Relaxed structures from a DFT study of Ru(acac)2(CO)2 adsorbed on Ru/Si-terminated CsCl-type RuSi(110)

They can include metastable forms and reference structures, such as a clean host or a free molecule. Learned potentials proposed many of the starting structures, and made any amorphous part.

A slab (C12H14O6Ru57Si56), relaxed in rev-vdW-DF2 with the first 56 atoms held:
145
Lattice="14.3579 0 0 -4.786 11.8446 0 0 0 27.5" pbc="T T F"
Si 3.59 0 6
Si 10.768 0 6
Ru 1.196 0.846 6
Ru 8.375 0.846 6
Si 5.982 1.692 6
Si 13.161 1.692 6
Ru 3.59 2.538 6
Ru 10.768 2.538 6
Si 1.196 3.384 6
Si 8.375 3.384 6
Ru -1.196 4.23 6
Ru 5.982 4.23 6
Si 3.59 5.076 6
Si 10.768 5.076 6
Ru 1.196 5.922 6
Ru 8.375 5.922 6
Si -1.196 6.768 6
Si 5.982 6.768 6
Ru 3.59 7.614 6
Ru 10.768 7.614 6
Si 1.197 8.46 6
Si 8.375 8.46 6
Ru -1.196 9.306 6
Ru 5.982 9.306 6
Si -3.59 10.152 6
Si 3.59 10.152 6
Ru 1.197 10.999 6
Ru 8.375 10.999 6
Si 0 0 8.072
Si 7.179 0 8.072
Ru 4.786 0.846 8.072
Ru 11.965 0.846 8.072
Si 2.393 1.692 8.072
Si 9.572 1.692 8.072
Ru 0 2.538 8.072
Ru 7.179 2.538 8.072
Si 4.786 3.384 8.072
Si 11.965 3.384 8.072
Ru 2.393 4.23 8.072
Ru 9.572 4.23 8.072
Si 0 5.076 8.072
Si 7.179 5.076 8.072
Ru -2.393 5.922 8.072
Ru 4.786 5.922 8.072
Si 2.393 6.768 8.072
Si 9.572 6.768 8.072
Ru 0 7.614 8.072
Ru 7.179 7.614 8.072
Si -2.393 8.46 8.072
Si 4.786 8.46 8.072
Ru 2.393 9.306 8.072
Ru 9.572 9.306 8.072
Si 0 10.152 8.072
Si 7.179 10.152 8.072
Ru -2.393 10.999 8.072
Ru 4.786 10.999 8.072
Ru 6 9.322 10.03
Ru 1.203 0.847 10.089
Ru 3.582 2.546 10.068
Ru 10.759 2.527 10.088
Ru -1.208 4.22 10.088
Ru 6.007 4.208 10.139
Ru 1.177 5.914 10.087
Ru 8.366 5.934 10.085
Ru 3.58 7.564 10.067
Ru 10.766 7.621 10.081
Ru -1.179 9.304 10.082
Ru 1.21 11.019 10.094
Ru 8.388 11.011 10.086
Si 3.587 -0.001 10.172
Ru 8.342 0.9 10.158
Si 5.962 1.707 10.209
Si 13.159 1.689 10.183
Si 1.193 3.378 10.181
Si 8.38 3.392 10.184
Si 3.559 5.041 10.174
Si 10.763 5.078 10.169
Si -1.203 6.767 10.188
Si 5.976 6.81 10.197
Si 1.197 8.455 10.179
Si 8.379 8.478 10.175
Si 3.612 10.112 10.193
Si -3.586 10.153 10.181
Si 5.989 11.835 10.185
Ru 11.967 0.847 12.127
Ru 4.744 0.87 12.112
Ru -0.005 2.527 12.122
Ru 2.365 4.237 12.13
Ru 9.565 4.246 12.106
Ru 11.94 5.916 12.114
Ru -0.004 7.604 12.128
Ru 7.18 7.669 12.107
Ru 2.401 9.291 12.117
Ru 9.58 9.32 12.124
Ru 4.818 10.931 12.128
Ru -2.383 10.979 12.115
Si 7.194 5.102 12.172
Ru 4.802 5.948 12.206
Si 2.431 11.799 12.216
Si 2.368 1.685 12.275
Si 9.604 1.654 12.254
Si 11.974 3.386 12.291
Si -0.043 5.064 12.266
Si 2.406 6.791 12.251
Si 9.563 6.797 12.302
Si -2.402 8.449 12.289
Si 0.006 10.13 12.264
Si 7.195 10.163 12.298
Si -4.769 11.841 12.306
Ru 7.19 2.476 12.426
Si 4.711 3.432 12.556
Si 4.726 8.455 12.723
C 4.826 6.498 14.202
O 5.038 3.355 14.307
H 4.763 0.659 14.358
C 6.085 2.407 14.413
O 4.79 7.793 14.412
C 7.404 2.851 14.689
H 9.922 3.752 14.9
H 6.402 0.349 15.028
C 5.597 1.093 14.957
H 8.103 2.059 14.977
H 0.658 3.432 15.149
C 7.809 4.156 15.202
O 7.047 5.117 15.489
H 9.53 5.394 15.531
C 9.258 4.332 15.559
O 2.95 4.885 15.562
Ru 4.972 5.139 15.571
H 0.448 5.035 15.872
H 5.173 1.28 15.958
C 0.833 4.023 16.065
C 2.313 4.077 16.337
H 9.399 3.968 16.592
C 4.931 6.462 16.827
H 0.278 3.559 16.89
O 5.204 3.618 17.077
C 2.853 3.267 17.348
C 4.212 3.079 17.673
O 4.9 7.274 17.655
H 2.133 2.696 17.932
H 5.363 1.467 18.505
C 4.568 2.16 18.816
H 3.707 1.591 19.185
H 4.976 2.763 19.642

A slab (C12H14O6Ru57Si56), relaxed in rev-vdW-DF2 with the first 56 atoms held:
145
Lattice="14.3579 0 0 -4.786 11.8446 0 0 0 27.5" pbc="T T F"
Si 3.59 0 6
Si 10.768 0 6
Ru 1.196 0.846 6
Ru 8.375 0.846 6
Si 5.982 1.692 6
Si 13.161 1.692 6
Ru 3.59 2.538 6
Ru 10.768 2.538 6
Si 1.196 3.384 6
Si 8.375 3.384 6
Ru -1.196 4.23 6
Ru 5.982 4.23 6
Si 3.59 5.076 6
Si 10.768 5.076 6
Ru 1.196 5.922 6
Ru 8.375 5.922 6
Si -1.196 6.768 6
Si 5.982 6.768 6
Ru 3.59 7.614 6
Ru 10.768 7.614 6
Si 1.197 8.46 6
Si 8.375 8.46 6
Ru -1.196 9.306 6
Ru 5.982 9.306 6
Si -3.59 10.152 6
Si 3.59 10.152 6
Ru 1.197 10.999 6
Ru 8.375 10.999 6
Si 0 0 8.072
Si 7.179 0 8.072
Ru 4.786 0.846 8.072
Ru 11.965 0.846 8.072
Si 2.393 1.692 8.072
Si 9.572 1.692 8.072
Ru 0 2.538 8.072
Ru 7.179 2.538 8.072
Si 4.786 3.384 8.072
Si 11.965 3.384 8.072
Ru 2.393 4.23 8.072
Ru 9.572 4.23 8.072
Si 0 5.076 8.072
Si 7.179 5.076 8.072
Ru -2.393 5.922 8.072
Ru 4.786 5.922 8.072
Si 2.393 6.768 8.072
Si 9.572 6.768 8.072
Ru 0 7.614 8.072
Ru 7.179 7.614 8.072
Si -2.393 8.46 8.072
Si 4.786 8.46 8.072
Ru 2.393 9.306 8.072
Ru 9.572 9.306 8.072
Si 0 10.152 8.072
Si 7.179 10.152 8.072
Ru -2.393 10.999 8.072
Ru 4.786 10.999 8.072
Ru 8.408 0.783 10.141
Ru 1.204 0.854 10.084
Ru 3.609 2.544 10.08
Ru 10.759 2.524 10.076
Ru -1.202 4.239 10.081
Ru 5.981 4.263 10.091
Ru 1.216 5.926 10.081
Ru 8.348 5.983 10.144
Ru 3.619 7.609 10.091
Ru 10.767 7.607 10.082
Si 8.411 8.489 10.149
Ru -1.193 9.303 10.086
Ru 1.192 11.011 10.084
Ru 8.384 10.998 10.07
Si 10.781 0.005 10.19
Si 5.963 1.686 10.177
Si 13.17 1.693 10.162
Si 1.192 3.38 10.172
Si 8.373 3.379 10.172
Si 3.573 5.06 10.196
Si 10.778 5.078 10.173
Si -1.193 6.765 10.185
Si 5.975 6.766 10.216
Si 1.185 8.454 10.163
Ru 6 9.33 10.232
Si 3.565 10.145 10.182
Si -3.6 10.151 10.166
Si -1.207 11.838 10.183
Ru 4.75 0.83 12.128
Ru 11.997 0.836 12.091
Ru -0.018 2.548 12.111
Ru 7.138 2.543 12.101
Ru 2.359 4.181 12.121
Ru 9.614 4.207 12.104
Ru 11.958 5.934 12.123
Ru 0.014 7.601 12.117
Si 4.695 8.497 12.147
Ru 2.352 9.298 12.101
Ru 9.562 9.29 12.123
Ru -2.425 10.972 12.111
Si 9.533 1.743 12.215
Si 7.259 4.999 12.185
Ru 4.737 5.933 12.159
Si 0.021 0.012 12.305
Si 7.109 0.002 12.255
Si 2.342 1.654 12.314
Si 4.745 3.353 12.259
Si 12.004 3.419 12.284
Si -0.011 5.07 12.317
Si 2.344 6.724 12.29
Si 9.591 6.758 12.291
Si -2.364 8.459 12.265
Si -0.053 10.131 12.316
Ru 7.135 7.502 12.385
Si 7.272 10.161 12.448
Ru 4.733 11.111 12.435
C 6.289 6.917 14.075
O 6.899 10.228 14.209
O 5.432 6.082 14.327
C 5.874 11.206 14.345
H 12.056 1.059 14.359
C 4.549 10.805 14.685
C 11.203 0.638 14.934
H 10.427 1.411 15.024
H 3.887 11.625 14.981
H -2.835 9.62 15.06
H 2.029 10.028 15.078
O 8.989 8.46 15.178
C 4.133 9.538 15.244
Ru 6.945 8.41 15.317
H -2.921 7.887 15.417
O 4.88 8.555 15.509
H 2.388 8.352 15.626
C 2.701 9.403 15.681
C -3.148 8.883 15.822
H 11.604 0.4 15.935
C 9.735 9.027 16.062
C 7.105 6.972 16.456
H -2.568 9.062 16.735
H 2.631 9.727 16.734
O 6.924 9.733 16.91
O 7.244 6.095 17.197
C 9.303 9.77 17.176
C 7.989 10.104 17.526
H 10.089 10.163 17.818
H 7.12 11.843 18.433
C 7.735 10.979 18.726
H 8.664 11.334 19.184
H 7.156 10.412 19.47

A slab (C12H14O6Ru57Si56), relaxed in rev-vdW-DF2 with the first 56 atoms held:
145
Lattice="14.3579 0 0 -4.786 11.8446 0 0 0 27.5" pbc="T T F"
Si 3.59 0 6
Si 10.768 0 6
Ru 1.196 0.846 6
Ru 8.375 0.846 6
Si 5.982 1.692 6
Si 13.161 1.692 6
Ru 3.59 2.538 6
Ru 10.768 2.538 6
Si 1.196 3.384 6
Si 8.375 3.384 6
Ru -1.196 4.23 6
Ru 5.982 4.23 6
Si 3.59 5.076 6
Si 10.768 5.076 6
Ru 1.196 5.922 6
Ru 8.375 5.922 6
Si -1.196 6.768 6
Si 5.982 6.768 6
Ru 3.59 7.614 6
Ru 10.768 7.614 6
Si 1.197 8.46 6
Si 8.375 8.46 6
Ru -1.196 9.306 6
Ru 5.982 9.306 6
Si -3.59 10.152 6
Si 3.59 10.152 6
Ru 1.197 10.999 6
Ru 8.375 10.999 6
Si 0 0 8.072
Si 7.179 0 8.072
Ru 4.786 0.846 8.072
Ru 11.965 0.846 8.072
Si 2.393 1.692 8.072
Si 9.572 1.692 8.072
Ru 0 2.538 8.072
Ru 7.179 2.538 8.072
Si 4.786 3.384 8.072
Si 11.965 3.384 8.072
Ru 2.393 4.23 8.072
Ru 9.572 4.23 8.072
Si 0 5.076 8.072
Si 7.179 5.076 8.072
Ru -2.393 5.922 8.072
Ru 4.786 5.922 8.072
Si 2.393 6.768 8.072
Si 9.572 6.768 8.072
Ru 0 7.614 8.072
Ru 7.179 7.614 8.072
Si -2.393 8.46 8.072
Si 4.786 8.46 8.072
Ru 2.393 9.306 8.072
Ru 9.572 9.306 8.072
Si 0 10.152 8.072
Si 7.179 10.152 8.072
Ru -2.393 10.999 8.072
Ru 4.786 10.999 8.072
Ru 8.408 0.784 10.141
Ru 1.204 0.854 10.084
Ru 3.609 2.544 10.08
Ru 10.759 2.524 10.076
Ru -1.202 4.24 10.081
Ru 5.981 4.263 10.091
Ru 1.216 5.926 10.081
Ru 8.347 5.983 10.144
Ru 3.62 7.609 10.091
Ru 10.767 7.607 10.082
Si 8.411 8.489 10.149
Ru -1.193 9.303 10.086
Ru 1.192 11.011 10.084
Ru 8.384 10.998 10.07
Si 10.78 0.005 10.189
Si 5.963 1.686 10.177
Si 13.17 1.693 10.162
Si 1.192 3.38 10.172
Si 8.373 3.379 10.172
Si 3.573 5.06 10.197
Si 10.779 5.079 10.173
Si -1.193 6.765 10.185
Si 5.975 6.766 10.217
Si 1.185 8.454 10.163
Ru 6 9.33 10.233
Si 3.566 10.145 10.182
Si -3.6 10.151 10.166
Si -1.207 11.838 10.183
Ru 4.75 0.83 12.128
Ru 11.997 0.835 12.091
Ru -0.018 2.548 12.111
Ru 7.138 2.544 12.101
Ru 2.359 4.182 12.121
Ru 9.614 4.207 12.104
Ru 11.958 5.935 12.123
Ru 0.014 7.601 12.117
Si 4.695 8.497 12.147
Ru 2.352 9.298 12.101
Ru 9.563 9.29 12.123
Ru -2.425 10.972 12.111
Si 9.532 1.744 12.214
Si 7.259 5 12.185
Ru 4.739 5.933 12.16
Si 0.021 0.013 12.304
Si 7.109 0.003 12.255
Si 2.342 1.654 12.315
Si 4.745 3.353 12.259
Si 12.004 3.42 12.284
Si -0.011 5.071 12.317
Si 2.344 6.724 12.29
Si 9.591 6.758 12.292
Si -2.364 8.459 12.265
Si -0.053 10.132 12.316
Ru 7.136 7.503 12.386
Si 7.273 10.162 12.446
Ru 4.73 11.113 12.434
C 6.291 6.919 14.076
O 6.896 10.231 14.206
O 5.434 6.083 14.329
C 5.872 11.21 14.342
H 12.053 1.063 14.352
C 4.548 10.808 14.684
C 11.201 0.642 14.93
H 10.425 1.415 15.021
H -2.85 9.669 15.049
H 3.886 11.628 14.981
H 2.028 10.037 15.081
O 8.988 8.478 15.181
C 4.131 9.54 15.242
Ru 6.943 8.415 15.317
H -2.916 7.938 15.422
O 4.878 8.557 15.505
H 2.383 8.356 15.614
C 2.699 9.405 15.678
C -3.154 8.935 15.817
H 11.605 0.405 15.93
C 9.728 9.063 16.058
C 7.108 6.979 16.458
H -2.575 9.129 16.729
H 2.631 9.719 16.734
O 6.91 9.742 16.906
O 7.249 6.104 17.2
C 9.289 9.815 17.163
C 7.972 10.134 17.515
H 10.071 10.226 17.799
H 11.857 0.016 18.412
C 7.709 11.015 18.708
H 8.634 11.398 19.154
H 7.151 10.443 19.464

A slab (C12H14O6Ru57Si56), relaxed in rev-vdW-DF2 with the first 56 atoms held:
145
Lattice="14.3579 0 0 -4.786 11.8446 0 0 0 27.5" pbc="T T F"
Si 3.59 0 6
Si 10.768 0 6
Ru 1.196 0.846 6
Ru 8.375 0.846 6
Si 5.982 1.692 6
Si 13.161 1.692 6
Ru 3.59 2.538 6
Ru 10.768 2.538 6
Si 1.196 3.384 6
Si 8.375 3.384 6
Ru -1.196 4.23 6
Ru 5.982 4.23 6
Si 3.59 5.076 6
Si 10.768 5.076 6
Ru 1.196 5.922 6
Ru 8.375 5.922 6
Si -1.196 6.768 6
Si 5.982 6.768 6
Ru 3.59 7.614 6
Ru 10.768 7.614 6
Si 1.197 8.46 6
Si 8.375 8.46 6
Ru -1.196 9.306 6
Ru 5.982 9.306 6
Si -3.59 10.152 6
Si 3.59 10.152 6
Ru 1.197 10.999 6
Ru 8.375 10.999 6
Si 0 0 8.072
Si 7.179 0 8.072
Ru 4.786 0.846 8.072
Ru 11.965 0.846 8.072
Si 2.393 1.692 8.072
Si 9.572 1.692 8.072
Ru 0 2.538 8.072
Ru 7.179 2.538 8.072
Si 4.786 3.384 8.072
Si 11.965 3.384 8.072
Ru 2.393 4.23 8.072
Ru 9.572 4.23 8.072
Si 0 5.076 8.072
Si 7.179 5.076 8.072
Ru -2.393 5.922 8.072
Ru 4.786 5.922 8.072
Si 2.393 6.768 8.072
Si 9.572 6.768 8.072
Ru 0 7.614 8.072
Ru 7.179 7.614 8.072
Si -2.393 8.46 8.072
Si 4.786 8.46 8.072
Ru 2.393 9.306 8.072
Ru 9.572 9.306 8.072
Si 0 10.152 8.072
Si 7.179 10.152 8.072
Ru -2.393 10.999 8.072
Ru 4.786 10.999 8.072
Ru 8.389 0.863 10.084
Ru 10.797 2.53 10.095
Ru 3.553 2.567 10.13
Ru 5.973 4.212 10.085
Ru 1.218 5.883 10.126
Ru 8.361 5.914 10.087
Ru 3.583 7.614 10.08
Ru 10.76 7.61 10.072
Ru -1.198 9.312 10.068
Ru 5.986 9.309 10.082
Ru 1.211 11.004 10.076
Ru 8.377 11.017 10.088
Ru 1.157 0.912 10.163
Si 5.993 1.687 10.18
Si 13.152 1.685 10.216
Si 1.222 3.405 10.193
Si 8.374 3.386 10.181
Ru -1.15 4.181 10.157
Si 3.587 5.073 10.21
Si 10.751 5.083 10.183
Si -1.206 6.779 10.175
Si 5.982 6.767 10.169
Si 1.191 8.476 10.174
Si 8.374 8.455 10.181
Si -3.589 10.134 10.182
Si 3.584 10.149 10.174
Si -1.189 11.838 10.175
Si 5.959 11.824 10.18
Ru 4.788 0.829 12.104
Ru 11.95 0.803 12.141
Ru 7.186 2.539 12.127
Ru 9.562 4.224 12.123
Ru 4.805 5.937 12.107
Ru 11.947 5.959 12.111
Ru -0.009 7.622 12.099
Ru 7.171 7.612 12.119
Ru 2.385 9.308 12.117
Ru 9.567 9.287 12.12
Ru -2.371 10.984 12.109
Ru 4.745 10.976 12.114
Si 4.817 3.376 12.191
Si 11.914 3.461 12.206
Si 2.399 6.805 12.183
Si -4.74 11.77 12.205
Si 2.408 1.665 12.279
Si 9.554 1.682 12.255
Ru 2.377 4.217 12.292
Si -0.029 5.107 12.274
Si 7.187 5.082 12.316
Si 9.552 6.755 12.301
Si -2.389 8.475 12.302
Si 4.783 8.46 12.319
Si 0.015 10.15 12.315
Si 7.159 10.119 12.262
Si 2.375 11.84 12.298
Ru -0.111 2.491 12.429
C 13.362 1.884 14.143
O 12.366 1.17 14.253
C 2.666 4.458 14.677
H 3.589 5.046 14.686
H 5.038 3.305 15.019
C 1.502 5.236 15.036
H 2.613 7.117 15.016
H 0.82 7.275 14.995
H 4.423 1.619 15.06
C 2.871 3.106 15.148
O 0.335 4.769 15.191
C 4.271 2.642 15.437
C 1.669 6.688 15.377
O 1.963 2.277 15.453
Ru -0.016 2.765 15.649
H 10.741 5.559 15.842
O 12.439 3.472 15.932
C -0.289 1.101 16.421
H 10.017 4.06 16.438
H 4.384 2.614 16.534
H 1.652 6.755 16.479
C 10.725 4.86 16.696
O 13.934 0.075 16.934
C 12.104 4.281 16.864
O 0.588 3.513 17.496
H 10.384 5.394 17.589
C -1.468 4.651 17.973
C -0.155 4.251 18.242
H -1.937 5.311 18.701
H 1.447 5.241 19.263
C 0.518 4.708 19.512
H 0.801 3.83 20.11
H -0.127 5.361 20.11
